Relaxed crystal structures

NiCu7 (Fm-3m), relaxed in r2SCAN:
{"group": "Fm-3m", "cell": {"a": 7.119}, "sites": [["Ni", "4a", 0, 0, 0], ["Cu", "4b", 0.5, 0.5, 0.5], ["Cu", "24d", 0, 0.25, 0.25]]}

Y3Ni2Cu9 (Immm), relaxed in r2SCAN:
{"group": "Immm", "cell": {"a": 4.076, "b": 8.743, "c": 11.908}, "sites": [["Y", "2a", 0, 0, 0], ["Y", "4i", 0, 0, 0.3091], ["Ni", "4h", 0, 0.1953, 0.5], ["Cu", "2d", 0.5, 0, 0.5], ["Cu", "8l", 0, 0.2776, 0.1179], ["Cu", "8l", 0, 0.3542, 0.3276]]}

BaNi2Cu3 (Cmcm), relaxed in r2SCAN:
{"group": "Cmcm", "cell": {"a": 10.158, "b": 7.944, "c": 4.898}, "sites": [["Ba", "4c", 0, 0.17, 0.25], ["Ni", "8e", 0.2998, 0, 0], ["Cu", "4c", 0, 0.5706, 0.25], ["Cu", "8g", 0.2059, 0.7633, 0.25]]}

BaNi2Cu3 (P6/mmm), relaxed in r2SCAN:
{"group": "P6/mmm", "cell": {"a": 5.227, "c": 3.953}, "sites": [["Ba", "1a", 0, 0, 0], ["Ni", "2c", "1/3", "2/3", 0], ["Cu", "3g", 0.5, 0, 0.5]]}

YNi4Cu8 (I4/mmm), relaxed in r2SCAN:
{"group": "I4/mmm", "cell": {"a": 8.255, "c": 4.751}, "sites": [["Y", "2a", 0, 0, 0], ["Ni", "8f", 0.25, 0.25, 0.25], ["Cu", "8i", 0.3521, 0, 0], ["Cu", "8j", 0.2759, 0.5, 0]]}

Sr2Ni5Cu12 (R-3m), relaxed in r2SCAN:
{"group": "R-3m", "cell": {"a": 8.512, "c": 12.374}, "sites": [["Sr", "6c", 0, 0, 0.3408], ["Ni", "6c", 0, 0, 0.095], ["Ni", "9d", 0.5, 0, 0.5], ["Cu", "18f", 0.2851, 0, 0], ["Cu", "18h", 0.161, 0.839, 0.1766]]}

Ni3Cu13 (Amm2), relaxed in r2SCAN:
{"group": "Amm2", "cell": {"a": 4.998, "b": 8.261, "c": 8.697}, "sites": [["Ni", "2a", 0, 0, 0], ["Ni", "4c", 0.2489, 0, 0.2452], ["Cu", "2a", 0, 0, 0.4944], ["Cu", "2b", 0.5, 0, 0.4938], ["Cu", "2b", 0.5, 0, 0.9984], ["Cu", "4c", 0.249, 0, 0.7473], ["Cu", "4d", 0, 0.2473, 0.162], ["Cu", "4e", 0.5, 0.2484, 0.1632], ["Cu", "8f", 0.2486, 0.2497, 0.9118]]}

Ni3Cu13 (Im-3m), relaxed in r2SCAN:
{"group": "Im-3m", "cell": {"a": 7.105}, "sites": [["Cu", "2a", 0, 0, 0], ["Ni", "6b", 0, 0.5, 0.5], ["Cu", "24h", 0, 0.2508, 0.2508]]}
